Relaxed structures from a DFT study of these cases:
- solid Zr(C6H8B)(C7H7) (C6H8B has SMILES CB1C=C[CH-]C=C1, C7H7 has SMILES C1=CC=C[CH-]C=C1); molecular crystal, 8 formula units per primitive cell
- gaseous Zr(C6H8B)(C7H7) (C6H8B has SMILES CB1C=C[CH-]C=C1, C7H7 has SMILES C1=CC=C[CH-]C=C1); 8 formula units per primitive cell

They can include metastable forms, forms that only their symmetry keeps from distorting, and reference structures, such as a clean host or a free molecule. Many lattices were held, and may come from another functional.

The crystal (Zr(C6H8B)(C7H7)), relaxed in rev-vdW-DF2 with the lattice free:
{"group": "Pbca", "cell": {"a": 8.116, "b": 12.345, "c": 21.888}, "sites": [["B", "8c", 0.0994, 0.5417, 0.1922], ["C", "8c", 0.0106, 0.248, 0.4964], ["C", "8c", 0.0243, 0.1622, 0.9556], ["C", "8c", 0.0264, 0.5435, 0.7802], ["C", "8c", 0.0735, 0.1405, 0.4897], ["C", "8c", 0.1076, 0.1572, 0.8979], ["C", "8c", 0.116, 0.658, 0.2164], ["C", "8c", 0.1559, 0.1982, 0.1455], ["C", "8c", 0.1667, 0.0955, 0.4402], ["C", "8c", 0.1669, 0.0937, 0.1187], ["C", "8c", 0.1946, 0.2416, 0.867], ["C", "8c", 0.2138, 0.5178, 0.138], ["C", "8c", 0.2201, 0.1481, 0.3854], ["C", "8c", 0.2376, 0.7293, 0.194], ["H", "8c", 0.0292, 0.087, 0.759], ["H", "8c", 0.0346, 0.6899, 0.2521], ["H", "8c", 0.0365, 0.0831, 0.5251], ["H", "8c", 0.0487, 0.591, 0.532], ["H", "8c", 0.0631, 0.6059, 0.8137], ["H", "8c", 0.0653, 0.2441, 0.6281], ["H", "8c", 0.0733, 0.7399, 0.4651], ["H", "8c", 0.0845, 0.0761, 0.0803], ["H", "8c", 0.0907, 0.0824, 0.8719], ["H", "8c", 0.139, 0.5048, 0.7623], ["H", "8c", 0.1925, 0.0087, 0.443], ["H", "8c", 0.2113, 0.0592, 0.6129], ["H", "8c", 0.2222, 0.5961, 0.351], ["H", "8c", 0.2336, 0.2229, 0.8205], ["H", "8c", 0.2481, 0.6878, 0.7116], ["Zr", "8c", 0.0603, 0.6866, 0.1032]]}

A free molecule (1 B, 13 C, 15 H and 1 Zr atoms), relaxed in rev-vdW-DF2:
30
pbc="F F F"
H -2.654 -1.668 -2.713
H -1.354 -2.599 -1.958
H -0.975 -1.255 -3.069
H -1.953 -2.039 0.714
H -1.295 1.415 -2.181
H -2.187 -0.352 2.486
H -1.573 2.922 -0.26
H -1.981 2.066 2.021
H 1.678 -1.167 2.894
H 2.193 1.149 2.894
H 1.244 -2.581 1.039
H 2.451 2.611 1.045
H 1.24 -2.036 -1.271
H 2.205 2.129 -1.264
H 1.675 0.057 -2.296
B -1.693 -0.561 -1.046
C -1.649 -1.58 -2.259
C -1.888 -0.986 0.416
C -1.519 0.956 -1.211
C -2.027 -0.036 1.45
C -1.675 1.84 -0.123
C -1.902 1.357 1.194
C 1.828 -0.718 1.911
C 2.138 0.679 1.91
C 1.571 -1.569 0.796
C 2.292 1.559 0.797
C 1.567 -1.241 -0.599
C 2.149 1.269 -0.594
C 1.832 0.02 -1.216
Zr 0.262 0.36 0.493

A free molecule (1 B, 13 C, 15 H and 1 Zr atoms), relaxed in rev-vdW-DF2:
30
pbc="F F F"
H 3.054 0.624 1.564
H 2.968 -1.156 1.463
H 2.821 -0.342 3.024
H 0.681 2.111 1.882
H 0.466 -2.426 1.538
H -1.776 2.11 1.86
H -1.98 -2.19 1.537
H -3.078 0.019 1.669
H 1.282 -2.169 -1.569
H 2.46 -0.17 -1.074
H -0.97 -2.425 -2.273
H 1.684 2.068 -1.179
H -2.597 -0.742 -2.654
H -0.469 2.861 -1.787
H -2.373 1.609 -2.444
B 0.962 -0.185 1.821
C 2.539 -0.269 1.957
C 0.18 1.137 1.835
C 0.059 -1.413 1.643
C -1.23 1.161 1.826
C -1.347 -1.303 1.641
C -1.989 -0.036 1.708
C 0.745 -1.243 -1.782
C 1.457 -0.038 -1.481
C -0.61 -1.397 -2.202
C 0.988 1.312 -1.547
C -1.591 -0.382 -2.43
C -0.308 1.789 -1.911
C -1.456 1.034 -2.305
Zr -0.572 0.051 -0.33

A free molecule (1 B, 13 C, 15 H and 1 Zr atoms), relaxed in rev-vdW-DF2:
30
pbc="F F F"
H -2.198 2.921 -1.955
H -2.886 1.632 -0.965
H -2.115 1.251 -2.528
H -1.262 2.291 1.262
H 0.663 0.99 -2.656
H 0.989 2.245 2.245
H 2.814 1.012 -1.468
H 2.977 1.603 0.926
H -1.271 -0.983 2.883
H 0.914 -1.885 3.076
H -2.584 -0.69 0.928
H 2.338 -2.686 1.356
H -2.029 -1.209 -1.317
H 1.912 -2.836 -0.973
H -0.028 -2.166 -2.163
B -0.634 1.751 -0.899
C -2.037 1.878 -1.625
C -0.429 2.037 0.596
C 0.654 1.306 -1.606
C 0.854 2.018 1.182
C 1.9 1.311 -0.944
C 2.002 1.639 0.435
C -0.847 -1.394 1.965
C 0.47 -1.934 2.08
C -1.64 -1.22 0.787
C 1.328 -2.415 1.044
C -1.306 -1.531 -0.567
C 1.071 -2.506 -0.361
C -0.097 -2.108 -1.076
Zr 0.476 -0.318 0.336
